Relaxed structures from a DFT study of P substituting for Co at the coincidence interface of B20 CoSi(001) with O-terminated α-quartz SiO2(0001)

They can include metastable forms and reference structures, such as a clean host or a free molecule. Learned potentials proposed many of the starting structures, and made any amorphous part.

A periodic cell (Co80O84PSi116, net moment 19.3 μB), relaxed in r2SCAN with the first 53 atoms held:
281
Lattice="8.7644 0 0 -4.3822 17.5288 0 0.4487 0.4788 22.386" pbc="T T T"
Si 4.961 2.106 0.055
Si 5.24 7.024 0.192
Co 1.742 8.999 0.379
Si 0.798 11.449 0.407
Si 0.875 2.585 0.453
Si -3.545 15.672 0.505
Si 0.904 15.664 0.513
Co 1.72 0.313 0.612
Co 6.08 4.742 0.554
Co 1.71 4.808 0.555
Si 0.775 6.864 0.585
Co 6.117 9.206 0.722
Co 1.696 13.531 0.729
Co 6.09 0.322 0.773
Co -2.66 13.545 0.801
Si -0.496 4.602 1.247
Si 8.269 0.207 1.279
Si -0.508 8.976 1.32
Si 3.877 13.313 1.329
Si 3.868 0.141 1.441
Co 3.057 2.437 1.383
Si 3.843 4.599 1.356
Co -1.408 6.84 1.446
Co 3.075 6.915 1.446
Si 3.875 9.056 1.356
Co -1.292 11.284 1.366
Si -0.504 13.457 1.439
Co 7.423 2.461 1.516
Co 2.893 11.208 1.535
Co -1.381 15.606 1.588
Co 3.031 15.618 1.562
Si 5.923 9.866 20.24
Si 1.779 1.91 20.289
Si 1.935 6.838 20.293
Si 1.665 12.05 20.29
Si -2.712 14.77 20.303
Si 1.408 17.558 20.334
Si 5.902 5.007 20.362
O 5.599 11.293 20.96
O 2.257 5.487 21.055
O 2.32 0.68 21.152
O 5.605 1.396 21.216
O 0.958 2.953 21.24
O -2.026 13.551 21.185
O 5.63 6.295 21.336
O 5.339 15.816 21.296
O 1.158 16.252 21.252
O 1.503 8 21.426
O 6.083 8.739 21.401
O 1.635 10.843 21.438
O 1.351 13.187 21.415
O 6.093 3.86 21.544
Si -2.283 12.115 22.076
Co 0.813 1.566 2.701
Si 1.698 3.797 2.694
Si 6.029 3.769 2.683
Co 0.806 5.925 2.729
Co 5.168 5.915 2.713
Si 6.025 8.148 2.742
Si 1.686 8.172 2.703
Co 0.77 10.276 2.667
Co 5.178 1.575 2.751
Co 5.174 10.334 2.788
Si -2.738 12.514 2.773
Si 1.654 12.562 2.795
Co 5.142 14.7 2.801
Si -2.725 16.948 2.787
Si 1.684 16.935 2.811
Co 0.785 14.715 2.853
Si -1.34 5.955 3.531
Si -1.37 10.348 3.531
Si 3.03 1.589 3.566
Si 7.431 1.582 3.574
Co -0.428 3.708 3.644
Co 3.927 3.713 3.619
Si 3.038 5.968 3.552
Co -0.438 8.108 3.629
Co 3.925 8.102 3.641
Si 3.034 10.344 3.582
Si -1.367 14.735 3.645
Si 3.03 14.742 3.635
Co -0.457 12.469 3.667
Co 3.907 12.485 3.708
Co -0.442 16.88 3.711
Co 3.934 16.887 3.687
Co 1.704 0.281 4.948
Co 6.116 0.288 4.941
Co 1.724 4.635 4.888
Co 6.119 4.621 4.854
Si 0.858 6.774 4.947
Si 5.232 6.764 4.938
Co 1.717 9.05 4.884
Co 6.088 9.018 4.893
Co -2.686 13.419 4.94
Si 0.863 2.402 4.978
Si 5.222 2.403 4.959
Si 0.832 11.163 4.975
Si 5.237 11.169 4.986
Co 1.722 13.4 4.954
Si -3.564 15.562 5.029
Si 0.838 15.564 5.059
Si 8.232 0.209 5.846
Co 2.996 2.434 5.839
Co 7.363 2.485 5.846
Si -0.509 4.614 5.76
Si 3.857 4.592 5.755
Co -1.388 6.826 5.761
Co 2.99 6.83 5.802
Si -0.545 8.989 5.752
Si 3.853 8.958 5.778
Co -1.395 11.216 5.831
Si -0.524 13.361 5.803
Si 3.853 13.38 5.833
Si 3.826 0.206 5.857
Co 2.941 11.24 5.861
Co -1.426 15.632 5.852
Co 2.961 15.635 5.89
Co 5.168 1.514 7.075
Si 1.677 3.755 7.134
Co 0.821 5.919 7.099
Co 5.199 5.906 7.065
Si 6.049 8.14 7.107
Co 0.822 10.239 7.077
Co 5.134 10.283 7.098
Co 0.741 1.558 7.15
Si 6.03 3.757 7.181
Si 1.698 8.124 7.159
Si -2.744 12.526 7.183
Co 0.79 14.671 7.176
Co 5.128 14.718 7.199
Si -2.754 16.933 7.255
Si 1.64 12.479 7.386
Si 1.617 16.925 7.36
Si -1.408 14.636 7.829
Co 3.904 3.758 7.949
Si 3.046 5.945 7.949
Si 7.448 6.028 7.905
Co -0.456 8.123 7.942
Si 2.935 14.663 7.947
Si 7.337 1.537 7.952
Co -0.448 3.712 8.003
Si 3.004 10.298 7.959
Si -1.265 10.401 8.004
Co 3.908 12.468 8.003
Co -0.555 12.553 8.017
Si 3.149 1.605 8.052
Co 3.91 8.062 8.058
Co 3.833 16.96 8.171
Co -0.518 16.763 8.265
Co 6.292 4.715 9.249
Co 6.135 9.059 9.168
Co 1.754 0.397 9.267
Co 1.696 4.642 9.298
Co -2.732 13.362 9.35
Si 5.327 6.805 9.356
Si 0.874 6.896 9.434
Co 1.77 8.956 9.372
Si 0.906 2.45 9.508
Co 0.68 11.136 9.508
Si 5.237 11.109 9.45
Co 1.717 15.869 9.494
Co 1.953 13.33 9.617
Si -2.607 15.713 9.642
Co 5.87 0.807 9.655
Co -0.283 14.487 9.779
Co 4.068 14.977 9.805
Si 4.113 4.702 9.948
P 7.198 2.802 9.964
Si -0.507 9.149 10.016
Co 2.979 11.067 10.022
Co -1.308 7.045 10.136
Co 3.168 2.565 10.154
Si -0.391 4.984 10.174
Co 3.014 6.691 10.234
Si 4.033 9.04 10.163
Si -1.048 12.328 10.395
Si 3.323 17.152 10.4
Si -0.676 17.644 10.396
Si 4.095 12.872 10.636
Si 1.967 5.1 11.432
Si 1.633 14.667 11.353
Si 5.674 1.834 11.512
Si 1.673 10.039 11.468
O 4.068 8.063 11.585
O 0.222 4.977 11.888
O 3.954 17.59 11.858
O 7.148 6.843 12.032
O -1.302 12.057 12.011
O -0.969 17.118 11.965
O 4.332 2.629 12.069
O 0.165 14.822 12.122
O 0.206 9.959 12.262
O 4.383 12.814 12.262
O 2.603 14.717 12.67
O 6.626 1.809 12.834
O 2.559 4.437 12.796
O 2.538 9.692 12.835
Si -0.656 6.019 12.958
Si -0.424 16.032 13.047
Si 3.675 8.585 13.097
Si -0.53 11.14 13.101
Si 7.977 0.944 13.173
Si 3.703 3.444 13.357
Si 3.696 13.754 13.374
O 0.431 1.917 13.604
O 0.531 6.849 13.669
O 4.936 9.267 13.798
O 0.541 12.065 13.88
O 0.698 16.813 13.904
O 7.406 5.029 14.026
O 3.084 7.392 14.016
O 4.794 14.715 14.018
O 4.847 4.294 14.067
O -1.481 10.392 14.139
O -1.468 15.345 14.061
O 2.986 2.357 14.294
O 3.202 17.519 14.408
O 3.008 12.829 14.494
Si 1.491 2.028 14.839
Si 1.683 7.058 14.777
Si 6.073 9.639 14.869
Si -2.655 14.675 14.931
Si 6.171 4.573 14.959
Si 1.624 12.245 15.069
Si 1.791 17.075 15.067
O 1.528 0.588 15.535
O -2.378 13.158 15.451
O 1.868 5.705 15.621
O 6.577 8.276 15.578
O 6.55 3.206 15.72
O 1.253 8.271 15.747
O 1.952 10.822 15.737
O 2.077 15.702 15.848
O 1.088 3.19 15.879
O 5.638 0.729 16.036
O 5.828 5.753 16.001
O 5.515 10.677 15.976
O 1.039 13.284 16.166
O -2.948 15.556 16.238
Si 1.482 9.585 16.648
Si 5.887 12.121 16.608
Si 1.434 4.558 16.674
Si 6.096 7.192 16.682
Si 6.001 2.12 16.794
Si -3.007 17.077 16.753
Si 1.467 14.659 16.917
O 4.706 7.694 17.331
O 4.531 12.63 17.321
O 0.095 9.984 17.371
O 4.686 2.713 17.509
O 0.086 4.973 17.461
O 4.343 17.263 17.511
O 0.154 15.324 17.561
O 2.683 4.399 17.677
O 2.63 9.305 17.739
O -1.677 11.944 17.688
O -1.715 17.285 17.689
O 7.251 7.051 17.803
O 7.178 1.868 17.863
O 2.61 14.341 18.015
Si 3.814 8.467 18.43
Si -0.631 10.957 18.432
Si 3.781 3.581 18.534
Si 3.784 13.365 18.549
Si -0.669 16.363 18.496
Si 8.159 0.807 18.592
Si -0.537 5.993 18.553
O 0.695 1.562 19.133
O 0.355 17.437 19.125
O 4.737 9.526 19.227
O 0.47 11.847 19.222
O 4.752 4.633 19.317
O 0.663 6.778 19.271
O 4.907 14.194 19.336
O 3.204 7.405 19.461
O -1.431 10.012 19.473
O 3.059 12.267 19.514
O -1.492 15.434 19.515
O 3.051 2.628 19.579
O 7.316 5.173 19.614
O 2.915 17.578 19.73

A periodic cell (Co80O84PSi116, net moment 19.8 μB), relaxed in r2SCAN with the first 53 atoms held:
281
Lattice="8.7644 0 0 -4.3822 17.5288 0 0.4487 0.4788 22.386" pbc="T T T"
Si 4.961 2.106 0.055
Si 5.24 7.024 0.192
Co 1.742 8.999 0.379
Si 0.798 11.449 0.407
Si 0.875 2.585 0.453
Si -3.545 15.672 0.505
Si 0.904 15.664 0.513
Co 1.72 0.313 0.612
Co 6.08 4.742 0.554
Co 1.71 4.808 0.555
Si 0.775 6.864 0.585
Co 6.117 9.206 0.722
Co 1.696 13.531 0.729
Co 6.09 0.322 0.773
Co -2.66 13.545 0.801
Si -0.496 4.602 1.247
Si 8.269 0.207 1.279
Si -0.508 8.976 1.32
Si 3.877 13.313 1.329
Si 3.868 0.141 1.441
Co 3.057 2.437 1.383
Si 3.843 4.599 1.356
Co -1.408 6.84 1.446
Co 3.075 6.915 1.446
Si 3.875 9.056 1.356
Co -1.292 11.284 1.366
Si -0.504 13.457 1.439
Co 7.423 2.461 1.516
Co 2.893 11.208 1.535
Co -1.381 15.606 1.588
Co 3.031 15.618 1.562
Si 5.923 9.866 20.24
Si 1.779 1.91 20.289
Si 1.935 6.838 20.293
Si 1.665 12.05 20.29
Si -2.712 14.77 20.303
Si 1.408 17.558 20.334
Si 5.902 5.007 20.362
O 5.599 11.293 20.96
O 2.257 5.487 21.055
O 2.32 0.68 21.152
O 5.605 1.396 21.216
O 0.958 2.953 21.24
O -2.026 13.551 21.185
O 5.63 6.295 21.336
O 5.339 15.816 21.296
O 1.158 16.252 21.252
O 1.503 8 21.426
O 6.083 8.739 21.401
O 1.635 10.843 21.438
O 1.351 13.187 21.415
O 6.093 3.86 21.544
Si -2.283 12.115 22.076
Co 0.811 1.562 2.692
Co 5.184 1.583 2.745
Si 1.695 3.799 2.68
Si 6.034 3.774 2.685
Co 0.805 5.934 2.728
Co 5.167 5.92 2.699
Si 1.684 8.175 2.705
Si 6.023 8.15 2.742
Co 0.766 10.277 2.669
Co 5.172 10.335 2.792
Si -2.738 12.514 2.776
Si 1.656 12.562 2.798
Co 5.145 14.696 2.8
Si -2.725 16.942 2.779
Si 1.69 16.942 2.819
Co 0.789 14.717 2.854
Si 3.037 1.587 3.546
Si -1.346 5.953 3.528
Si 3.044 5.972 3.546
Si -1.372 10.352 3.537
Si 7.429 1.585 3.581
Co -0.419 3.723 3.606
Co 3.92 3.706 3.613
Co -0.446 8.108 3.635
Co 3.923 8.11 3.64
Si 3.029 10.347 3.586
Si -1.362 14.734 3.647
Si 3.035 14.743 3.635
Co -0.454 12.47 3.673
Co 3.905 12.483 3.712
Co -0.446 16.877 3.708
Co 3.945 16.892 3.68
Co 1.731 0.29 4.92
Si 0.852 2.404 4.941
Co 1.726 4.635 4.863
Co 6.101 4.639 4.852
Si 0.849 6.775 4.942
Si 5.229 6.772 4.93
Co 6.085 9.02 4.898
Co 1.707 9.054 4.89
Co -2.672 13.418 4.943
Co 6.095 0.284 4.961
Si 5.226 2.412 4.965
Si 0.828 11.167 4.987
Si 5.238 11.173 4.994
Co 1.723 13.403 4.961
Si -3.551 15.561 5.019
Si 0.851 15.577 5.065
Si -0.512 4.601 5.728
Si 3.851 4.582 5.741
Si 3.854 0.229 5.844
Si 8.225 0.211 5.832
Co 2.985 2.483 5.848
Co 7.385 2.454 5.818
Co -1.403 6.825 5.777
Co 2.979 6.837 5.792
Si -0.552 8.987 5.763
Si 3.845 8.967 5.778
Co -1.396 11.216 5.848
Si -0.514 13.364 5.816
Si 3.854 13.38 5.837
Co 2.936 11.242 5.869
Co 2.978 15.625 5.879
Co -1.407 15.653 5.862
Co 0.773 1.544 7.083
Co 5.171 1.576 7.127
Si 1.651 3.745 7.141
Si 6.079 3.802 7.079
Co 0.807 5.902 7.082
Co 5.123 5.881 7.058
Si 6.039 8.139 7.115
Co 0.807 10.241 7.093
Co 5.124 10.285 7.109
Si 1.678 8.128 7.161
Si -2.739 12.53 7.198
Co 0.802 14.697 7.186
Co 5.146 14.711 7.172
Si -2.745 16.921 7.246
Si 1.665 16.974 7.339
Si 1.644 12.497 7.394
Si -1.395 14.641 7.84
Si 3.023 1.577 7.947
Co -0.448 3.756 7.949
Si 2.997 5.995 7.924
Si 7.448 6 7.934
Si 7.43 1.548 7.995
Co -0.464 8.096 7.953
Si 2.983 10.298 7.967
Si -1.272 10.399 8.036
Co 3.905 12.469 8.008
Co -0.55 12.556 8.03
Si 2.969 14.705 7.963
Co 3.889 8.081 8.058
Co 3.876 16.947 8.119
Co -0.496 16.806 8.273
P 5.178 2.735 9.042
Co 6.122 4.697 9.147
Co 6.115 9.05 9.177
Co 1.677 0.398 9.275
Co 1.716 4.645 9.261
Si 5.272 6.784 9.34
Co 1.725 8.931 9.384
Co -2.735 13.384 9.362
Si 0.785 6.798 9.466
Co 0.653 11.133 9.525
Si 5.224 11.122 9.465
Co 1.782 16.024 9.472
Si 0.757 2.458 9.603
Co 1.939 13.403 9.588
Si -2.558 15.722 9.656
Co 5.397 0.797 9.835
Si 3.954 4.678 9.79
Co -0.263 14.53 9.793
Co 3.193 2.47 9.931
Co 4.075 15.078 9.852
Co 7.227 2.612 9.958
Si -0.537 9.079 10.03
Co 2.948 11.082 10.013
Co -1.363 6.954 10.134
Si -0.552 4.653 10.235
Co 2.956 6.697 10.232
Si 4.003 9.046 10.16
Si 3.282 17.737 10.254
Si -1.028 12.391 10.421
Si 4.059 12.936 10.598
Si -0.945 17.697 10.617
Si 1.669 14.81 11.329
Si 1.871 5.15 11.439
Si 1.615 10.04 11.465
Si 5.873 2.102 11.607
O 4.018 8.054 11.574
O 3.866 17.619 11.822
O 0.212 4.975 11.943
O 7.09 6.781 12.015
O -1.298 12.1 12.029
O 4.488 2.888 12.084
O 0.174 14.958 12.059
O 4.294 12.788 12.228
O -1.211 17.125 12.157
O 0.176 9.97 12.299
O 2.608 14.766 12.666
O 2.565 4.507 12.757
O 2.534 9.731 12.807
O 6.598 1.777 13.029
Si -0.704 6 12.97
Si 3.636 8.593 13.088
Si -0.555 11.164 13.123
Si -0.45 16.048 13.111
Si 7.975 0.91 13.197
Si 3.717 3.539 13.355
Si 3.681 13.765 13.352
O 0.442 1.88 13.605
O 0.446 6.873 13.697
O 4.907 9.24 13.805
O 0.517 12.074 13.915
O 0.694 16.826 13.928
O 7.347 5.02 14.036
O 3.012 7.407 13.988
O 4.846 14.673 13.959
O -1.539 10.424 14.136
O -1.391 15.243 14.136
O 2.987 2.386 14.207
O 4.747 4.4 14.218
O 3.253 17.432 14.415
O 2.985 12.87 14.494
Si 1.523 2.029 14.809
Si 1.628 7.07 14.776
Si 6.041 9.638 14.873
Si -2.654 14.643 14.942
Si 6.139 4.593 15.014
Si 1.621 12.252 15.084
Si 1.818 17.059 15.071
O 1.597 0.599 15.528
O -2.403 13.133 15.484
O 1.839 5.721 15.618
O 6.579 8.286 15.581
O 6.534 3.214 15.741
O 1.975 10.823 15.73
O 1.227 8.287 15.751
O 1.116 3.191 15.859
O 2.068 15.675 15.85
O 5.477 10.658 15.994
O 5.69 0.714 16.053
O 5.876 5.763 16.086
O 1.04 13.261 16.21
O -2.994 15.562 16.212
Si 1.481 9.598 16.648
Si 5.855 12.098 16.631
Si 1.432 4.558 16.665
Si 6.12 7.222 16.713
Si -3.011 17.084 16.732
Si 6.001 2.118 16.806
Si 1.46 14.652 16.935
O 4.722 7.72 17.349
O 4.498 12.62 17.329
O 0.095 10.014 17.363
O 4.669 2.692 17.509
O 0.083 4.97 17.46
O 4.333 17.302 17.474
O 0.146 15.32 17.57
O 2.684 4.407 17.67
O 2.62 9.304 17.745
O -1.713 11.929 17.717
O -1.734 17.261 17.696
O 7.281 7.098 17.829
O 7.168 1.897 17.895
O 2.6 14.353 18.043
Si 3.81 8.477 18.439
Si -0.638 10.96 18.441
Si 3.777 3.58 18.527
Si -0.675 16.361 18.503
Si 8.154 0.817 18.587
Si -0.532 5.997 18.551
Si 3.774 13.371 18.559
O 0.695 1.554 19.14
O 0.347 17.44 19.131
O 4.726 9.543 19.237
O 0.461 11.853 19.231
O 4.755 4.626 19.316
O 0.672 6.773 19.27
O 4.911 14.193 19.333
O 3.207 7.411 19.469
O -1.426 10.001 19.48
O 3.061 12.266 19.524
O -1.484 15.432 19.531
O 3.044 2.636 19.58
O 7.313 5.182 19.611
O 2.912 17.571 19.72

A periodic cell (Co80O84PSi116, net moment 18.3 μB), relaxed in r2SCAN with the first 53 atoms held:
281
Lattice="8.7644 0 0 -4.3822 17.5288 0 0.4487 0.4788 22.386" pbc="T T T"
Si 4.961 2.106 0.055
Si 5.24 7.024 0.192
Co 1.742 8.999 0.379
Si 0.798 11.449 0.407
Si 0.875 2.585 0.453
Si -3.545 15.672 0.505
Si 0.904 15.664 0.513
Co 1.72 0.313 0.612
Co 6.08 4.742 0.554
Co 1.71 4.808 0.555
Si 0.775 6.864 0.585
Co 6.117 9.206 0.722
Co 1.696 13.531 0.729
Co 6.09 0.322 0.773
Co -2.66 13.545 0.801
Si -0.496 4.602 1.247
Si 8.269 0.207 1.279
Si -0.508 8.976 1.32
Si 3.877 13.313 1.329
Si 3.868 0.141 1.441
Co 3.057 2.437 1.383
Si 3.843 4.599 1.356
Co -1.408 6.84 1.446
Co 3.075 6.915 1.446
Si 3.875 9.056 1.356
Co -1.292 11.284 1.366
Si -0.504 13.457 1.439
Co 7.423 2.461 1.516
Co 2.893 11.208 1.535
Co -1.381 15.606 1.588
Co 3.031 15.618 1.562
Si 5.923 9.866 20.24
Si 1.779 1.91 20.289
Si 1.935 6.838 20.293
Si 1.665 12.05 20.29
Si -2.712 14.77 20.303
Si 1.408 17.558 20.334
Si 5.902 5.007 20.362
O 5.599 11.293 20.96
O 2.257 5.487 21.055
O 2.32 0.68 21.152
O 5.605 1.396 21.216
O 0.958 2.953 21.24
O -2.026 13.551 21.185
O 5.63 6.295 21.336
O 5.339 15.816 21.296
O 1.158 16.252 21.252
O 1.503 8 21.426
O 6.083 8.739 21.401
O 1.635 10.843 21.438
O 1.351 13.187 21.415
O 6.093 3.86 21.544
Si -2.283 12.115 22.076
Co 0.815 1.559 2.703
Si 1.7 3.794 2.694
Si 6.03 3.763 2.682
Co 0.804 5.92 2.727
Co 5.167 5.906 2.716
Si 6.018 8.14 2.74
Si 1.68 8.165 2.703
Co 0.763 10.273 2.666
Co 5.181 1.563 2.759
Co 5.166 10.327 2.787
Si -2.747 12.505 2.77
Si 1.648 12.554 2.796
Co 5.14 14.699 2.797
Si -2.726 16.941 2.778
Si 1.686 16.927 2.812
Co 0.783 14.71 2.854
Si -1.344 5.947 3.531
Si -1.38 10.338 3.531
Si 3.039 1.586 3.562
Si 7.433 1.574 3.574
Co -0.425 3.7 3.643
Co 3.931 3.703 3.623
Si 3.036 5.959 3.55
Co -0.446 8.097 3.625
Co 3.919 8.091 3.64
Si 3.022 10.333 3.581
Si -1.37 14.721 3.644
Si 3.023 14.728 3.632
Co -0.462 12.463 3.669
Co 3.895 12.475 3.698
Co -0.438 16.862 3.722
Co 3.937 16.88 3.689
Co 1.733 0.274 4.933
Co 1.736 4.623 4.889
Co 6.122 4.612 4.857
Si 5.224 6.749 4.942
Si 0.847 6.756 4.944
Co 1.701 9.033 4.879
Co 6.07 9 4.893
Co -2.69 13.4 4.933
Co 6.119 0.272 4.957
Si 0.875 2.397 4.973
Si 5.232 2.395 4.965
Si 0.809 11.146 4.976
Si 5.218 11.151 4.979
Co 1.688 13.39 4.962
Si -3.551 15.549 5.006
Si 0.828 15.537 5.087
Si -0.568 8.962 5.748
Co 7.362 2.45 5.813
Si -0.512 4.592 5.754
Si 3.863 4.566 5.763
Co -1.4 6.8 5.779
Co 2.977 6.81 5.809
Si 3.831 8.941 5.772
Co -1.418 11.194 5.828
Si -0.536 13.353 5.824
Si 3.826 13.358 5.812
Si 3.856 0.196 5.856
Si 8.242 0.182 5.85
Co 3.02 2.409 5.86
Co 2.916 11.223 5.854
Co -1.4 15.62 5.867
Co 2.946 15.611 5.88
Co 0.777 1.521 7.109
Co 5.222 1.478 7.1
Si 1.692 3.729 7.144
Co 0.818 5.885 7.092
Co 5.175 5.876 7.075
Si 6.024 8.117 7.109
Co 0.782 10.21 7.06
Co 5.1 10.259 7.092
Co 5.116 14.701 7.118
Si 6.086 3.719 7.214
Si 1.669 8.106 7.157
Si -2.794 12.494 7.165
Si -2.708 16.943 7.22
Co 0.772 14.637 7.31
Si 1.604 12.442 7.387
Si 1.695 16.926 7.361
Si 3.023 5.934 7.947
Si 7.439 5.97 7.939
Co -0.48 8.073 7.938
Si 2.956 10.277 7.95
Si -1.506 14.617 7.857
Si 7.408 1.52 7.975
Co 3.939 3.709 7.976
Co -0.427 3.763 7.959
Si -1.29 10.371 8.012
Co -0.625 12.528 8.017
Co 3.839 12.461 7.98
Si 2.984 14.667 7.952
Si 3.184 1.577 8.071
Co 3.869 8.061 8.061
Co 3.934 16.88 8.206
Co -0.466 16.759 8.298
Co 6.1 9.048 9.172
Co 1.74 0.436 9.268
Co 1.701 4.62 9.298
Co 6.152 4.709 9.252
Si 5.285 6.81 9.346
Co -2.848 13.368 9.301
Si 0.798 6.797 9.447
Co 1.684 8.941 9.371
Si 5.182 11.1 9.413
Si 0.704 2.424 9.536
Co 0.633 11.175 9.46
Si -2.958 15.774 9.473
Co 1.846 16.026 9.53
Co 1.863 13.388 9.63
P 0.11 14.823 9.6
Co 5.404 0.894 9.67
Co 7.164 2.656 9.847
Si 4.022 4.73 9.939
Co 3.917 14.834 9.933
Si -0.551 9.066 10.009
Co 2.913 11.065 10.007
Co -1.351 6.963 10.137
Si 7.632 0.261 10.223
Co 3.038 2.505 10.239
Si -0.509 4.716 10.201
Co 2.95 6.698 10.228
Si 3.974 9.045 10.157
Si -0.962 12.765 10.356
Si -0.878 17.656 10.58
Si 4.083 12.776 10.711
Si 5.724 2.203 11.448
Si 1.888 5.132 11.443
Si 1.855 14.848 11.424
Si 1.63 10.062 11.459
O 4.008 8.074 11.58
O 3.833 17.744 11.783
O 0.206 4.959 11.917
O 4.302 2.893 12.013
O 7.106 6.794 12.017
O -1.16 12.407 11.962
O -1.088 16.89 12.032
O 0.134 10.158 12.175
O 4.378 12.663 12.332
O 0.529 14.872 12.401
O 2.995 14.889 12.588
O 2.534 4.595 12.84
O 2.415 9.637 12.845
O 6.534 1.934 12.858
Si -0.681 6.003 12.956
Si -0.572 11.336 13.04
Si 7.895 1.061 13.132
Si 3.609 8.585 13.096
Si -0.316 16.016 13.166
Si 3.664 3.568 13.368
Si 3.83 13.756 13.386
O 0.38 1.995 13.588
O 0.477 6.873 13.675
O 4.847 9.301 13.803
O -1.646 10.562 13.946
O 0.503 12.111 13.949
O 7.385 5.017 14.024
O 3.052 7.376 14.007
O 5.029 14.586 14.008
O 0.649 17.028 13.963
O 2.94 2.412 14.211
O 4.798 4.351 14.162
O -1.259 15.272 14.235
O 3.185 17.602 14.368
O 2.959 12.978 14.489
Si 1.464 2.073 14.801
Si 1.644 7.089 14.771
Si 6.034 9.733 14.799
Si 6.159 4.626 14.991
Si -2.516 14.659 15.028
Si 1.619 12.322 15.093
Si 1.801 17.174 15.085
O 1.54 0.631 15.498
O 6.597 8.391 15.528
O -2.241 13.178 15.616
O 1.827 5.761 15.652
O 1.248 8.348 15.7
O 6.554 3.286 15.787
O 1.991 10.899 15.752
O 2.06 15.759 15.812
O 1.093 3.224 15.871
O 5.861 5.86 15.98
O 5.508 10.736 15.95
O 5.702 0.786 16.121
O 1.038 13.336 16.211
O -2.967 15.605 16.243
Si 6.133 7.301 16.646
Si 1.492 9.642 16.628
Si 1.41 4.587 16.681
Si 5.885 12.131 16.674
Si -3.023 17.136 16.729
Si 6.01 2.195 16.852
Si 1.468 14.733 16.913
O 4.741 7.775 17.317
O 0.096 10.034 17.346
O 4.5 12.667 17.309
O 4.659 2.759 17.515
O 0.054 4.99 17.457
O 0.148 15.396 17.547
O 4.307 17.352 17.45
O 2.65 4.434 17.699
O 2.621 9.322 17.729
O -1.749 17.33 17.699
O 7.291 7.132 17.767
O -1.754 11.898 17.814
O 7.164 1.967 17.953
O 2.616 14.42 18.013
Si 3.81 8.49 18.423
Si 3.754 3.613 18.546
Si -0.549 6.035 18.535
Si -0.638 10.933 18.466
Si 3.763 13.408 18.54
Si -0.696 16.404 18.496
Si 8.143 0.845 18.592
O 0.696 1.554 19.143
O 0.327 17.466 19.148
O 4.72 9.549 19.24
O 0.456 11.835 19.246
O 4.732 4.651 19.336
O 0.661 6.784 19.274
O 4.902 14.2 19.341
O 3.196 7.413 19.442
O -1.41 9.954 19.498
O 3.037 12.298 19.49
O -1.504 15.443 19.501
O 3.042 2.642 19.585
O 7.29 5.216 19.584
O 2.906 17.569 19.707
